Relaxed point defects in ScGaO3 (R3c)

Each is one defect in a periodic cell, named by the atoms that it adds and removes. Nearby atoms may have rearranged, and its site needn't be the most stable one. Unless it was free, the lattice is the bulk crystal's, which may come from another functional.

One O vacancy (Ga16O47Sc16, charge +2), loosely relaxed in r2SCAN:
79
Lattice="-5.1689 -8.9528 0 -10.3378 0 0 -5.1689 -2.9843 -9.161" pbc="T T T"
Ga -12.92 -7.492 -9.098
Ga -7.744 -7.463 -9.103
Ga -10.334 -2.97 -9.116
O -8.893 -8.889 -8.255
O -13.833 -3.212 -8.256
O -16.18 -10.351 -8.22
O -13.999 -8.812 -8.22
O -11.193 -7.799 -8.228
O -16.411 -7.675 -8.207
O -13.574 -5.89 -8.233
O -8.417 -5.883 -8.23
O -11.374 -4.343 -8.224
O -6.176 -4.324 -8.244
O -8.628 -3.196 -8.223
Sc -18.108 -10.467 -7.487
Sc -10.343 -5.952 -7.471
Sc -13.127 -10.424 -7.361
Sc -15.497 -5.97 -7.449
Ga -15.584 -8.92 -6.822
Ga -12.922 -4.493 -6.818
Ga -7.756 -4.468 -6.816
Ga -10.292 -8.824 -6.714
O -9.382 -10.332 -6.024
O -12.037 -9.171 -6.005
O -9.469 -4.676 -5.962
O -12.285 -2.886 -5.953
O -7.071 -2.849 -5.989
O -14.517 -10.298 -5.92
O -17.276 -9.16 -5.946
O -14.864 -7.374 -5.92
O -9.627 -7.299 -5.915
O -11.879 -5.867 -5.949
O -6.707 -5.816 -5.935
O -14.615 -4.701 -5.934
Sc -12.934 -7.459 -5.164
Sc -10.367 -3.005 -5.174
Sc -5.167 -3.002 -5.182
Sc -7.718 -7.425 -5.132
Ga -10.324 -5.965 -4.523
Ga -5.154 -5.954 -4.529
Ga -7.732 -1.514 -4.484
Ga -2.577 -1.482 -4.539
O -13.584 -8.866 -3.659
O -11.38 -7.336 -3.658
O -11 -4.389 -3.654
O -8.771 -2.905 -3.685
O -3.62 -2.847 -3.675
O -11.21 -1.707 -3.655
O -8.411 -8.865 -3.639
O -6.199 -7.321 -3.626
O -13.812 -6.19 -3.604
O -8.625 -6.185 -3.619
O -5.829 -4.385 -3.636
O -6.03 -1.692 -3.649
Sc -15.505 -8.954 -2.955
Sc -10.329 -8.923 -2.871
Sc -12.907 -4.458 -2.895
Sc -7.744 -4.494 -2.864
Ga -10.32 -3.023 -2.262
Ga -5.158 -2.944 -2.283
Ga -12.93 -7.47 -2.226
Ga -7.747 -7.472 -2.211
O -9.579 -1.445 -1.456
O -11.891 -8.827 -1.352
O -9.281 -4.375 -1.353
O -4.094 -4.279 -1.373
O -12.014 -3.189 -1.359
O -4.512 -1.384 -1.355
O -6.676 -8.832 -1.299
O -14.676 -7.689 -1.305
O -9.455 -7.669 -1.343
O -12.294 -5.873 -1.335
O -7.063 -5.927 -1.293
O -6.822 -3.243 -1.337
Sc -5.096 -5.848 -0.731
Sc -10.354 -5.967 -0.597
Sc -7.673 -1.544 -0.601
Sc -2.608 -1.513 -0.593
Ga -10.234 -0.235 -0.149

One Sc vacancy (Ga16O48Sc15, charge -3), loosely relaxed in r2SCAN:
79
Lattice="-5.1689 -8.9528 0 -10.3378 0 0 -5.1689 -2.9843 -9.161" pbc="T T T"
Ga -12.918 -7.473 -9.117
Ga -7.743 -7.451 -9.119
Ga -10.349 -2.978 -9.118
Ga -5.167 -2.982 -9.113
O -11.001 -10.34 -8.264
O -8.784 -8.825 -8.277
O -13.594 -5.89 -8.275
O -6.224 -4.353 -8.262
O -13.794 -3.211 -8.259
O -8.643 -3.191 -8.271
O -16.191 -10.352 -8.238
O -13.958 -8.842 -8.239
O -16.378 -7.664 -8.235
O -11.21 -7.682 -8.224
O -8.42 -5.869 -8.227
O -11.387 -4.354 -8.228
Sc -10.339 -5.967 -7.476
Sc -12.898 -10.484 -7.43
Sc -18.143 -10.445 -7.43
Sc -15.485 -5.924 -7.43
Ga -15.509 -8.954 -6.845
Ga -10.323 -8.995 -6.787
Ga -12.968 -4.472 -6.788
Ga -7.724 -4.441 -6.787
O -14.5 -10.306 -5.956
O -9.211 -10.235 -5.96
O -17.183 -9.149 -5.957
O -14.843 -7.403 -5.957
O -9.652 -7.351 -5.959
O -11.881 -5.871 -5.955
O -14.599 -4.814 -5.961
O -9.483 -4.679 -5.959
O -7.211 -2.855 -5.959
O -12.039 -9.145 -5.943
O -6.737 -5.853 -5.941
O -12.242 -2.908 -5.944
Sc -12.962 -7.469 -5.175
Sc -7.73 -7.492 -5.174
Sc -10.327 -2.949 -5.176
Ga -10.336 -5.967 -4.56
Ga -5.159 -5.818 -4.564
Ga -7.629 -1.575 -4.561
Ga -2.72 -1.56 -4.566
O -13.588 -8.888 -3.674
O -11.374 -7.339 -3.666
O -6.19 -7.322 -3.674
O -8.635 -6.179 -3.66
O -11.01 -4.389 -3.665
O -11.243 -1.698 -3.671
O -8.426 -8.856 -3.645
O -13.794 -6.186 -3.643
O -8.802 -2.868 -3.645
O -5.866 -4.477 -3.488
O -3.535 -2.843 -3.492
O -6.11 -1.638 -3.489
Sc -15.509 -8.951 -2.935
Sc -10.349 -8.957 -2.877
Sc -12.924 -4.466 -2.878
Sc -7.744 -4.48 -2.877
Ga -5.171 -2.986 -2.431
Ga -12.934 -7.459 -2.262
Ga -7.751 -7.474 -2.262
Ga -10.332 -2.976 -2.262
O -6.719 -8.853 -1.382
O -14.646 -7.659 -1.387
O -9.463 -7.656 -1.371
O -12.24 -5.882 -1.37
O -9.315 -4.365 -1.367
O -9.653 -1.389 -1.385
O -11.902 -8.789 -1.332
O -7.119 -5.911 -1.333
O -4.112 -4.332 -1.339
O -12.001 -3.202 -1.335
O -6.868 -3.223 -1.342
O -4.532 -1.392 -1.342
Sc -10.34 -5.97 -0.582
Sc -5.173 -5.933 -0.621
Sc -7.725 -1.51 -0.619
Sc -2.617 -1.51 -0.617

One Sc vacancy (Ga16O48Sc15, charge -2, atomic moments summing to 0.8 μB), loosely relaxed in r2SCAN:
79
Lattice="-5.1689 -8.9528 0 -10.3378 0 0 -5.1689 -2.9843 -9.161" pbc="T T T"
Ga -12.923 -7.454 -9.112
Ga -7.771 -7.462 -9.143
Ga -10.336 -2.983 -9.125
Ga -5.162 -2.974 -9.109
O -16.174 -10.352 -8.251
O -8.794 -8.828 -8.267
O -16.389 -7.669 -8.262
O -13.614 -5.861 -8.264
O -8.636 -3.192 -8.254
O -10.997 -10.341 -8.24
O -13.966 -8.823 -8.231
O -11.223 -7.68 -8.222
O -8.4 -5.877 -8.219
O -11.375 -4.373 -8.247
O -6.211 -4.335 -8.226
O -13.785 -3.211 -8.24
Sc -15.542 -5.967 -7.523
Sc -10.316 -5.987 -7.482
Sc -12.908 -10.471 -7.434
Sc -18.109 -10.422 -7.443
Ga -15.492 -8.933 -6.871
Ga -12.874 -4.451 -6.876
Ga -10.326 -9.002 -6.788
Ga -7.728 -4.444 -6.77
O -14.5 -10.267 -5.957
O -9.187 -10.226 -5.955
O -17.16 -9.112 -5.991
O -9.667 -7.355 -5.954
O -14.816 -7.297 -5.979
O -11.893 -5.859 -5.969
O -9.484 -4.683 -5.955
O -12.032 -9.156 -5.926
O -6.712 -5.852 -5.938
O -14.54 -4.856 -5.934
O -12.234 -2.898 -5.949
O -7.226 -2.852 -5.945
Sc -12.932 -7.467 -5.163
Sc -7.75 -7.504 -5.181
Sc -10.315 -2.93 -5.179
Ga -10.333 -5.955 -4.558
Ga -5.224 -5.885 -4.501
Ga -7.616 -1.571 -4.545
Ga -2.731 -1.583 -4.545
O -13.588 -8.878 -3.668
O -6.203 -7.355 -3.665
O -11.38 -7.322 -3.661
O -8.634 -6.184 -3.661
O -11.005 -4.381 -3.665
O -11.255 -1.7 -3.676
O -8.421 -8.863 -3.648
O -13.824 -6.19 -3.647
O -8.809 -2.85 -3.636
O -5.893 -4.475 -3.508
O -3.55 -2.884 -3.513
O -6.109 -1.635 -3.471
Sc -15.507 -8.976 -2.919
Sc -10.344 -8.943 -2.873
Sc -12.915 -4.488 -2.883
Sc -7.775 -4.483 -2.863
Ga -5.173 -2.995 -2.443
Ga -12.949 -7.464 -2.252
Ga -7.745 -7.481 -2.255
Ga -10.343 -2.976 -2.262
O -6.715 -8.854 -1.369
O -14.654 -7.667 -1.37
O -9.453 -7.663 -1.369
O -12.246 -5.888 -1.372
O -9.329 -4.357 -1.358
O -9.663 -1.393 -1.371
O -11.9 -8.787 -1.333
O -7.124 -5.91 -1.331
O -4.121 -4.346 -1.341
O -12.013 -3.199 -1.334
O -6.882 -3.231 -1.334
O -4.519 -1.389 -1.341
Sc -10.339 -5.982 -0.609
Sc -5.185 -5.938 -0.607
Sc -7.725 -1.505 -0.649
Sc -2.616 -1.504 -0.605

One Ga vacancy (Ga15O48Sc16, charge -3), loosely relaxed in r2SCAN:
79
Lattice="-5.1689 -8.9528 0 -10.3378 0 0 -5.1689 -2.9843 -9.161" pbc="T T T"
Ga -12.898 -7.448 -9.132
Ga -7.778 -7.447 -9.135
Ga -10.337 -3.014 -9.134
O -16.193 -10.366 -8.243
O -13.945 -8.842 -8.243
O -8.764 -8.826 -8.235
O -16.387 -7.655 -8.24
O -11.216 -7.613 -8.241
O -13.601 -5.907 -8.233
O -8.478 -5.909 -8.245
O -11.325 -4.386 -8.245
O -8.652 -3.178 -8.231
O -11.034 -10.209 -8.12
O -6.322 -4.447 -8.119
O -13.665 -3.25 -8.117
Sc -18.144 -10.486 -7.481
Sc -12.863 -10.469 -7.479
Sc -10.338 -5.968 -7.484
Sc -15.517 -5.901 -7.481
Ga -15.507 -8.954 -6.842
Ga -10.359 -8.946 -6.82
Ga -12.905 -4.466 -6.818
Ga -7.751 -4.5 -6.818
O -14.469 -10.319 -5.961
O -17.209 -9.167 -5.965
O -14.845 -7.369 -5.964
O -9.297 -10.317 -5.917
O -12.057 -9.146 -5.896
O -9.668 -7.37 -5.942
O -11.887 -5.85 -5.938
O -6.727 -5.869 -5.895
O -14.623 -4.697 -5.919
O -9.46 -4.683 -5.942
O -12.232 -2.891 -5.898
O -7.098 -2.893 -5.917
Sc -12.954 -7.465 -5.185
Sc -7.736 -7.488 -5.185
Sc -10.327 -2.957 -5.184
Sc -5.171 -2.986 -5.197
Ga -10.334 -5.967 -4.552
Ga -5.174 -5.991 -4.531
Ga -7.769 -1.475 -4.529
Ga -2.562 -1.486 -4.534
O -13.608 -8.858 -3.665
O -8.468 -8.851 -3.712
O -11.359 -7.354 -3.67
O -6.203 -7.356 -3.666
O -13.768 -6.15 -3.708
O -8.625 -6.16 -3.665
O -11.03 -4.393 -3.669
O -5.827 -4.386 -3.658
O -8.782 -2.905 -3.709
O -3.631 -2.852 -3.658
O -11.207 -1.695 -3.662
O -6.053 -1.718 -3.653
Sc -10.333 -8.99 -2.877
Sc -12.959 -4.46 -2.877
Sc -7.723 -4.451 -2.876
Sc -15.508 -8.952 -2.632
Ga -12.867 -7.448 -2.29
Ga -7.793 -7.421 -2.288
Ga -10.355 -3.039 -2.289
Ga -5.169 -2.987 -2.181
O -14.512 -7.6 -1.452
O -11.876 -8.853 -1.373
O -6.839 -8.77 -1.45
O -9.499 -7.645 -1.398
O -12.212 -5.857 -1.397
O -7.075 -5.858 -1.374
O -9.307 -4.403 -1.395
O -4.157 -4.413 -1.368
O -12.067 -3.195 -1.375
O -6.91 -3.149 -1.369
O -9.666 -1.536 -1.449
O -4.442 -1.394 -1.37
Sc -10.339 -5.97 -0.57
Sc -5.177 -6.162 -0.52
Sc -7.915 -1.394 -0.521
Sc -2.418 -1.404 -0.521

One Ga vacancy (Ga15O48Sc16, charge -2, atomic moments summing to 0.8 μB), loosely relaxed in r2SCAN:
79
Lattice="-5.1689 -8.9528 0 -10.3378 0 0 -5.1689 -2.9843 -9.161" pbc="T T T"
Ga -7.761 -7.439 -9.122
Ga -10.353 -3.021 -9.145
O -16.191 -10.366 -8.248
O -11.076 -10.105 -8.16
O -13.959 -8.849 -8.247
O -8.78 -8.833 -8.246
O -16.383 -7.651 -8.235
O -11.236 -7.736 -8.241
O -13.588 -5.925 -8.239
O -8.495 -5.917 -8.244
O -11.326 -4.401 -8.244
O -8.672 -3.173 -8.231
O -6.33 -4.422 -8.104
O -13.666 -3.254 -8.115
Sc -18.12 -10.48 -7.494
Sc -10.342 -5.983 -7.477
Sc -15.51 -5.886 -7.49
Sc -12.994 -10.477 -7.434
Ga -15.534 -8.928 -6.842
Ga -12.904 -4.455 -6.81
Ga -7.739 -4.509 -6.815
Ga -10.317 -8.939 -6.744
O -14.488 -10.3 -5.956
O -17.227 -9.166 -5.969
O -14.845 -7.362 -5.967
O -9.46 -4.695 -5.955
O -9.309 -10.345 -5.946
O -12.051 -9.157 -5.905
O -9.66 -7.359 -5.932
O -11.884 -5.854 -5.945
O -6.717 -5.865 -5.887
O -14.616 -4.699 -5.921
O -12.227 -2.884 -5.894
O -7.093 -2.873 -5.935
Sc -12.959 -7.461 -5.181
Sc -7.72 -7.478 -5.168
Sc -10.324 -2.961 -5.178
Sc -5.171 -3.008 -5.179
Ga -10.333 -5.967 -4.543
Ga -5.171 -5.995 -4.535
Ga -12.896 -1.492 -4.532
Ga -7.756 -1.473 -4.506
O -13.605 -8.855 -3.66
O -8.469 -8.86 -3.723
O -11.363 -7.354 -3.667
O -6.195 -7.358 -3.656
O -8.624 -6.167 -3.659
O -13.77 -6.147 -3.701
O -11.017 -4.389 -3.665
O -5.826 -4.39 -3.652
O -8.768 -2.907 -3.716
O -3.629 -2.855 -3.661
O -11.202 -1.699 -3.659
O -6.044 -1.717 -3.647
Sc -10.322 -8.982 -2.874
Sc -12.945 -4.456 -2.883
Sc -7.722 -4.457 -2.886
Sc -15.513 -8.966 -2.635
Ga -12.861 -7.456 -2.287
Ga -7.788 -7.424 -2.281
Ga -10.355 -3.04 -2.279
Ga -5.168 -2.964 -2.192
O -11.877 -8.857 -1.368
O -6.836 -8.77 -1.438
O -14.515 -7.603 -1.44
O -9.495 -7.643 -1.4
O -12.225 -5.856 -1.393
O -7.062 -5.86 -1.374
O -9.304 -4.413 -1.4
O -4.15 -4.38 -1.377
O -12.062 -3.198 -1.365
O -6.892 -3.168 -1.351
O -9.655 -1.541 -1.445
O -4.438 -1.388 -1.366
Sc -5.106 -6.067 -0.648
Sc -10.352 -5.979 -0.581
Sc -7.903 -1.414 -0.527
Sc -2.426 -1.409 -0.517
Ga -7.763 -4.484 0

One interstitial O atom (Ga16O49Sc16, charge -2), loosely relaxed in r2SCAN:
81
Lattice="-5.1689 -8.9528 0 -10.3378 0 0 -5.1689 -2.9843 -9.161" pbc="T T T"
Ga -12.921 -7.458 -9.153
Ga -10.337 -11.873 -9.112
Ga -10.329 -3.024 -9.141
Ga -18.031 -7.485 -9.011
O -11.03 -10.279 -8.29
O -13.917 -8.839 -8.271
O -11.211 -7.627 -8.266
O -13.636 -5.884 -8.28
O -11.403 -4.381 -8.252
O -8.644 -3.22 -8.267
O -16.197 -10.452 -8.228
O -8.801 -8.829 -8.247
O -8.458 -5.88 -8.211
O -13.795 -3.179 -8.246
O -6.212 -4.175 -8.118
O -16.413 -7.931 -8.005
Sc -15.635 -6.017 -7.653
Sc -12.937 -10.462 -7.522
Sc -10.353 -5.95 -7.458
Sc -18.108 -10.442 -7.364
Ga -10.376 -8.941 -6.856
Ga -12.977 -4.49 -6.839
Ga -7.781 -4.46 -6.848
Ga -15.561 -8.995 -6.687
O -14.434 -10.341 -6.021
O -9.406 -10.33 -6.022
O -12.081 -9.133 -5.984
O -6.761 -5.878 -6.006
O -14.691 -4.719 -6.027
O -17.315 -9.188 -5.918
O -14.847 -7.372 -5.943
O -9.702 -7.369 -5.942
O -11.908 -5.839 -5.947
O -9.474 -4.694 -5.94
O -12.288 -2.937 -5.879
O -7.174 -2.871 -5.932
Sc -5.226 -2.987 -5.304
Sc -7.778 -7.492 -5.175
Sc -12.95 -7.449 -5.194
Sc -10.328 -2.964 -5.162
Ga -5.194 -5.948 -4.623
Ga -12.959 -10.433 -4.548
Ga -10.35 -5.948 -4.53
Ga -12.822 -1.585 -4.223
O -10.934 -1.385 -4.025
O -3.83 -2.951 -3.829
O -13.574 -8.822 -3.671
O -11.388 -7.311 -3.655
O -6.228 -7.308 -3.683
O -8.649 -6.196 -3.664
O -13.822 -6.138 -3.681
O -5.912 -4.404 -3.706
O -6.085 -1.669 -3.685
O -8.434 -8.884 -3.627
O -11.002 -4.36 -3.631
O -8.804 -2.852 -3.634
Sc -15.478 -8.876 -2.883
Sc -10.353 -8.95 -2.892
Sc -7.79 -4.47 -2.912
Sc -12.961 -4.403 -2.933
O -12.328 -2.449 -2.432
Ga -12.894 -7.397 -2.256
Ga -5.189 -2.962 -2.322
Ga -7.754 -7.45 -2.234
Ga -10.43 -2.986 -2.088
O -11.898 -8.818 -1.388
O -6.693 -8.786 -1.352
O -14.584 -7.597 -1.358
O -9.472 -7.647 -1.37
O -7.05 -5.858 -1.395
O -12.232 -5.784 -1.381
O -9.272 -4.411 -1.383
O -4.068 -4.277 -1.371
O -6.873 -3.177 -1.398
O -4.505 -1.395 -1.394
O -9.664 -1.344 -1.381
Sc -5.141 -5.902 -0.621
Sc -2.48 -1.59 -0.632
Sc -7.762 -1.481 -0.611
Sc -10.344 -5.98 -0.504
O -11.465 -3.236 -0.43

One interstitial O atom (Ga16O49Sc16, charge -1, atomic moments summing to 0.9 μB), loosely relaxed in r2SCAN:
81
Lattice="-5.1689 -8.9528 0 -10.3378 0 0 -5.1689 -2.9843 -9.161" pbc="T T T"
Ga -10.347 -11.875 -9.124
Ga -12.922 -7.456 -9.146
Ga -10.334 -3.008 -9.141
Ga -7.74 -7.492 -9.035
O -11.024 -10.291 -8.257
O -13.937 -8.83 -8.253
O -11.217 -7.637 -8.257
O -13.64 -5.878 -8.282
O -11.405 -4.375 -8.266
O -13.808 -3.179 -8.268
O -16.183 -10.415 -8.246
O -8.815 -8.839 -8.244
O -8.452 -5.88 -8.199
O -8.658 -3.194 -8.225
O -6.218 -4.188 -8.117
O -16.425 -7.873 -8.031
Sc -15.613 -5.988 -7.606
Sc -18.086 -10.449 -7.466
Sc -12.934 -10.444 -7.49
Sc -10.361 -5.948 -7.46
Ga -12.97 -4.49 -6.863
Ga -10.355 -8.946 -6.841
Ga -7.786 -4.445 -6.81
Ga -15.528 -8.975 -6.747
O -14.458 -10.323 -5.975
O -9.335 -10.327 -5.98
O -17.286 -9.176 -5.95
O -12.059 -9.146 -5.964
O -14.845 -7.355 -5.958
O -6.746 -5.845 -5.977
O -14.673 -4.703 -6.01
O -12.274 -2.919 -5.97
O -9.696 -7.365 -5.947
O -11.913 -5.837 -5.95
O -9.483 -4.686 -5.935
O -7.148 -2.865 -5.908
Sc -5.205 -2.993 -5.25
Sc -12.944 -7.455 -5.196
Sc -7.773 -7.458 -5.188
Sc -10.357 -2.961 -5.178
Ga -5.183 -5.965 -4.607
Ga -10.347 -5.948 -4.532
Ga -7.774 -1.48 -4.534
Ga -2.591 -1.48 -4.539
O -11.117 -1.528 -3.898
O -3.707 -2.878 -3.79
O -8.443 -8.852 -3.656
O -13.601 -8.841 -3.67
O -11.394 -7.313 -3.658
O -6.227 -7.321 -3.687
O -13.826 -6.174 -3.682
O -8.638 -6.174 -3.671
O -5.842 -4.388 -3.686
O -6.059 -1.679 -3.668
O -11.014 -4.361 -3.642
O -8.811 -2.851 -3.639
Sc -12.968 -4.458 -2.954
Sc -15.52 -8.917 -2.899
Sc -10.346 -8.936 -2.89
Sc -7.748 -4.466 -2.913
Ga -12.92 -7.426 -2.258
Ga -5.151 -2.946 -2.286
Ga -7.764 -7.45 -2.246
Ga -10.354 -2.991 -2.183
O -12.313 -2.624 -2.163
O -11.903 -8.82 -1.386
O -6.713 -8.793 -1.35
O -14.619 -7.621 -1.371
O -9.477 -7.635 -1.375
O -7.059 -5.864 -1.394
O -12.252 -5.811 -1.382
O -9.249 -4.404 -1.4
O -4.078 -4.3 -1.365
O -6.857 -3.178 -1.396
O -9.68 -1.359 -1.392
O -4.488 -1.373 -1.373
Sc -5.163 -5.92 -0.621
Sc -7.768 -1.487 -0.627
Sc -10.351 -5.95 -0.543
O -11.469 -3.298 -0.476
Sc -2.516 -1.53 -0.544

One interstitial Sc atom (Ga16O48Sc17, charge +3), loosely relaxed in r2SCAN:
81
Lattice="-5.1689 -8.9528 0 -10.3378 0 0 -5.1689 -2.9843 -9.161" pbc="T T T"
Ga -18.082 -7.482 -9.139
Ga -15.49 -3.001 -9.14
Ga -10.329 -2.998 -9.139
Ga -12.909 -7.484 -8.787
O -8.512 -5.866 -8.434
O -6.17 -4.474 -8.434
O -8.547 -3.141 -8.432
O -16.138 -10.392 -8.189
O -10.961 -10.405 -8.184
O -8.775 -8.818 -8.187
O -16.419 -7.706 -8.183
O -11.352 -4.329 -8.183
O -13.82 -3.229 -8.186
O -13.979 -8.859 -8.121
O -11.185 -7.716 -8.116
O -13.568 -5.87 -8.122
Sc -18.078 -10.464 -7.475
Sc -12.866 -10.467 -7.458
Sc -15.518 -6.024 -7.462
Sc -10.345 -5.949 -7.458
Ga -7.743 -4.493 -7.374
Ga -15.468 -9.003 -6.771
Ga -10.312 -8.932 -6.768
Ga -12.949 -4.504 -6.769
O -6.864 -5.868 -6.094
O -9.367 -4.568 -6.091
O -6.994 -3.052 -6.091
O -14.4 -10.389 -5.884
O -9.252 -10.265 -5.9
O -17.15 -9.256 -5.901
O -12.019 -9.215 -5.897
O -14.856 -7.383 -5.899
O -9.644 -7.313 -5.884
O -11.856 -5.843 -5.896
O -14.685 -4.734 -5.887
O -12.325 -2.918 -5.9
Sc -7.716 -7.586 -5.21
Sc -12.91 -7.482 -5.156
Sc -10.425 -2.974 -5.209
Sc -5.081 -2.931 -5.211
Sc -7.741 -4.504 -4.88
Ga -12.927 -10.397 -4.479
Ga -15.426 -6.006 -4.483
Ga -10.379 -6.04 -4.478
Ga -2.572 -1.516 -4.503
O -6.221 -7.322 -3.671
O -8.563 -6.031 -3.69
O -10.95 -4.4 -3.669
O -6.005 -4.44 -3.699
O -8.658 -3.02 -3.697
O -6.052 -1.765 -3.667
O -13.578 -8.855 -3.628
O -8.401 -8.859 -3.634
O -11.39 -7.371 -3.628
O -13.768 -6.217 -3.628
O -3.635 -2.891 -3.633
O -11.187 -1.743 -3.63
Sc -10.348 -8.973 -2.894
Sc -15.485 -8.948 -2.894
Sc -12.895 -4.517 -2.893
Sc -7.741 -4.483 -2.309
Ga -12.911 -7.478 -2.204
Ga -7.735 -7.477 -2.24
Ga -10.336 -3.001 -2.237
Ga -5.149 -2.994 -2.238
O -6.664 -8.828 -1.413
O -9.467 -7.633 -1.429
O -4.158 -4.419 -1.425
O -12.04 -3.256 -1.415
O -9.598 -1.426 -1.425
O -4.52 -1.389 -1.414
O -11.869 -8.845 -1.339
O -14.614 -7.695 -1.34
O -12.247 -5.893 -1.339
O -7.093 -5.971 -1.176
O -9.354 -4.31 -1.178
O -6.773 -3.186 -1.177
Sc -2.57 -1.506 -0.896
Sc -10.363 -6.007 -0.528
Sc -5.12 -6.009 -0.527
Sc -7.739 -1.466 -0.525

One interstitial Sc atom (Ga16O48Sc17, charge +2, atomic moments summing to 1 μB), loosely relaxed in r2SCAN:
81
Lattice="-5.1689 -8.9528 0 -10.3378 0 0 -5.1689 -2.9843 -9.161" pbc="T T T"
Ga -18.086 -7.484 -9.134
Ga -15.486 -3.006 -9.135
Ga -10.326 -2.993 -9.134
Ga -12.911 -7.484 -8.887
O -8.493 -5.868 -8.383
O -6.177 -4.459 -8.382
O -8.556 -3.16 -8.379
O -16.148 -10.387 -8.199
O -10.96 -10.405 -8.193
O -8.776 -8.828 -8.198
O -16.419 -7.708 -8.19
O -11.353 -4.328 -8.193
O -13.809 -3.223 -8.197
O -13.978 -8.85 -8.147
O -11.195 -7.72 -8.145
O -13.56 -5.875 -8.149
Sc -18.079 -10.462 -7.469
Sc -12.87 -10.447 -7.467
Sc -15.497 -6.031 -7.469
Sc -10.362 -5.962 -7.468
Ga -7.741 -4.497 -7.298
Ga -15.474 -8.998 -6.785
Ga -10.314 -8.94 -6.786
Ga -12.942 -4.497 -6.788
O -6.781 -5.915 -6.036
O -9.452 -4.617 -6.034
O -6.994 -2.952 -6.033
O -14.415 -10.377 -5.912
O -9.258 -10.274 -5.903
O -17.158 -9.244 -5.904
O -12.021 -9.188 -5.914
O -14.835 -7.394 -5.913
O -9.649 -7.331 -5.914
O -11.877 -5.853 -5.913
O -14.667 -4.727 -5.915
O -12.315 -2.915 -5.904
Sc -7.734 -7.578 -5.189
Sc -12.91 -7.479 -5.16
Sc -10.413 -2.961 -5.19
Sc -5.076 -2.948 -5.191
Sc -7.742 -4.497 -4.85
Ga -12.909 -10.411 -4.515
Ga -15.447 -6.013 -4.516
Ga -10.374 -6.014 -4.515
Ga -2.572 -1.513 -4.503
O -6.213 -7.337 -3.656
O -8.586 -6.1 -3.688
O -10.966 -4.398 -3.656
O -5.931 -4.425 -3.693
O -8.708 -2.962 -3.689
O -6.044 -1.751 -3.654
O -13.571 -8.867 -3.637
O -8.404 -8.873 -3.623
O -11.38 -7.359 -3.636
O -13.781 -6.213 -3.635
O -3.621 -2.883 -3.623
O -11.2 -1.733 -3.621
Sc -15.478 -8.953 -2.89
Sc -10.348 -8.966 -2.89
Sc -12.901 -4.517 -2.889
Sc -7.742 -4.493 -2.395
Ga -12.91 -7.478 -2.22
Ga -7.734 -7.481 -2.236
Ga -10.329 -3.003 -2.236
Ga -5.155 -2.996 -2.235
O -6.67 -8.839 -1.396
O -9.462 -7.652 -1.402
O -4.144 -4.405 -1.4
O -12.04 -3.248 -1.398
O -9.616 -1.421 -1.4
O -4.512 -1.391 -1.397
O -11.87 -8.841 -1.346
O -14.611 -7.697 -1.346
O -12.25 -5.895 -1.345
O -7.086 -5.986 -1.188
O -9.363 -4.314 -1.188
O -6.773 -3.18 -1.189
Sc -2.572 -1.51 -0.85
Sc -10.358 -5.999 -0.544
Sc -5.13 -6.008 -0.544
Sc -7.734 -1.477 -0.545

One interstitial Ga atom (Ga17O48Sc16, charge +3), loosely relaxed in r2SCAN:
81
Lattice="-5.1689 -8.9528 0 -10.3378 0 0 -5.1689 -2.9843 -9.161" pbc="T T T"
Ga -18.083 -7.482 -9.129
Ga -15.489 -2.999 -9.132
Ga -10.331 -2.996 -9.131
Ga -12.909 -7.481 -8.827
O -8.504 -5.867 -8.409
O -6.171 -4.464 -8.409
O -8.555 -3.147 -8.406
O -16.14 -10.384 -8.194
O -10.974 -10.409 -8.174
O -8.78 -8.821 -8.191
O -16.418 -7.69 -8.172
O -11.341 -4.336 -8.173
O -13.813 -3.228 -8.191
O -13.975 -8.853 -8.126
O -11.191 -7.713 -8.123
O -13.564 -5.872 -8.128
Sc -18.079 -10.461 -7.468
Sc -12.886 -10.464 -7.447
Sc -15.504 -6.008 -7.45
Sc -10.338 -5.965 -7.446
Ga -7.742 -4.494 -7.33
Ga -15.474 -8.996 -6.77
Ga -10.316 -8.942 -6.768
Ga -12.937 -4.495 -6.77
O -6.864 -5.813 -6.03
O -9.323 -4.596 -6.025
O -7.039 -3.074 -6.026
O -14.412 -10.377 -5.886
O -9.259 -10.282 -5.901
O -17.163 -9.239 -5.901
O -12.02 -9.22 -5.891
O -14.862 -7.378 -5.893
O -9.649 -7.327 -5.886
O -11.849 -5.835 -5.891
O -14.668 -4.728 -5.888
O -12.307 -2.912 -5.9
Sc -7.721 -7.558 -5.204
Sc -10.401 -2.981 -5.2
Sc -5.1 -2.947 -5.203
Sc -12.91 -7.478 -5.149
Ga -7.742 -4.499 -4.883
Ga -15.459 -6.011 -4.495
Ga -10.365 -6.005 -4.491
Ga -7.738 -1.467 -4.491
Ga -2.573 -1.513 -4.505
O -8.541 -5.962 -3.764
O -6.076 -4.455 -3.772
O -8.611 -3.072 -3.77
O -6.226 -7.339 -3.655
O -10.965 -4.386 -3.652
O -6.036 -1.758 -3.652
O -13.56 -8.872 -3.626
O -8.402 -8.845 -3.634
O -11.383 -7.342 -3.626
O -13.794 -6.221 -3.626
O -3.646 -2.894 -3.631
O -11.179 -1.75 -3.629
Sc -15.471 -8.961 -2.894
Sc -10.347 -8.951 -2.895
Sc -12.916 -4.522 -2.894
Sc -7.742 -4.486 -2.386
Ga -12.913 -7.476 -2.2
Ga -7.708 -7.488 -2.23
Ga -10.366 -3.023 -2.221
Ga -5.155 -2.957 -2.223
O -6.654 -8.844 -1.402
O -9.449 -7.611 -1.44
O -4.186 -4.41 -1.435
O -12.065 -3.257 -1.401
O -9.594 -1.453 -1.435
O -4.511 -1.365 -1.401
O -11.862 -8.836 -1.334
O -14.615 -7.704 -1.335
O -12.258 -5.886 -1.333
O -7.085 -5.961 -1.2
O -9.348 -4.32 -1.2
O -6.788 -3.183 -1.203
Sc -2.571 -1.503 -0.857
Sc -10.362 -6.001 -0.53
Sc -5.125 -6.008 -0.529
Sc -7.737 -1.469 -0.53
